Relaxed surfaces of Ti2PtN (Cmcm)

Miller indices refer to the conventional cell with roughly a = 2.9 Å, b = 16.4 Å, c = 4.3 Å. A slab's termination, or an adsorbate's site, needn't be the most stable one. Unless it was free, the lattice is the bulk crystal's, which may come from another functional.

A (010) slab (4 N, 4 Pt and 8 Ti atoms), relaxed in RPBE:
16
Lattice="2.9384 0 0 0 4.3287 0 0 0 29.5027" pbc="T T F"
Pt 0 1.082 7.401
Ti 1.469 3.247 8.374
N 0 3.247 9.819
Ti 0 1.082 10.014
Ti 1.469 3.247 11.254
N 1.469 1.082 11.462
Ti 0 1.082 12.95
Pt 1.469 3.247 13.921
Pt 1.469 1.082 15.582
Ti 0 3.247 16.553
N 1.469 3.247 18.04
Ti 1.469 1.082 18.248
Ti 0 3.247 19.489
N 0 1.082 19.684
Ti 1.469 1.082 21.129
Pt 0 3.247 22.101

A (010) slab with F added as an adsorbate (1 F, 16 N, 16 Pt and 32 Ti atoms), relaxed in RPBE with the first 32 atoms held:
65
Lattice="5.8768 4.3287 0 -5.8768 4.3287 0 0 0 29.5027" pbc="T T F"
Pt 0 1.082 6.151
Pt -2.938 5.411 6.151
Pt 0 5.411 6.151
Pt 2.938 5.411 6.151
Ti -4.408 3.247 7.124
Ti -1.469 3.247 7.124
Ti 1.469 3.247 7.124
Ti 4.408 3.247 7.124
N -2.938 3.247 8.569
N 0 3.247 8.569
N 2.938 3.247 8.569
N 0 7.575 8.569
Ti 0 1.082 8.764
Ti -2.938 5.411 8.764
Ti 0 5.411 8.764
Ti 2.938 5.411 8.764
Ti -4.408 3.247 10.004
Ti -1.469 3.247 10.004
Ti 1.469 3.247 10.004
Ti 4.408 3.247 10.004
N -1.469 1.082 10.212
N 1.469 1.082 10.212
N -1.469 5.411 10.212
N 1.469 5.411 10.212
Ti 0 1.082 11.7
Ti -2.938 5.411 11.7
Ti 0 5.411 11.7
Ti 2.938 5.411 11.7
Pt -4.408 3.247 12.671
Pt -1.469 3.247 12.671
Pt 1.469 3.247 12.671
Pt 4.408 3.247 12.671
Pt -1.47 1.082 14.329
Pt 1.47 1.082 14.329
Pt -1.468 5.411 14.326
Pt 1.468 5.411 14.326
Ti -2.938 3.247 15.302
Ti 0 3.242 15.304
Ti 2.938 3.247 15.302
Ti 0 7.58 15.304
N -4.409 3.25 16.79
N -1.468 3.243 16.79
N 1.468 3.243 16.79
N 4.409 3.25 16.79
Ti -1.462 1.082 17.015
Ti 1.462 1.082 17.015
Ti -1.487 5.411 16.989
Ti 1.487 5.411 16.989
Ti -2.938 3.247 18.232
Ti 2.938 3.247 18.232
Ti 0 3.253 18.233
Ti 0 7.569 18.233
N -2.949 5.411 18.44
N 0 5.411 18.382
N 2.949 5.411 18.44
N 0 1.082 18.474
Ti -1.465 1.082 19.912
Ti 1.465 1.082 19.912
Ti -1.454 5.411 19.863
Ti 1.454 5.411 19.863
Pt -2.938 3.247 20.836
Pt 2.938 3.247 20.836
Pt 0 3.492 20.865
Pt 0 7.33 20.865
F 0 1.082 21.501
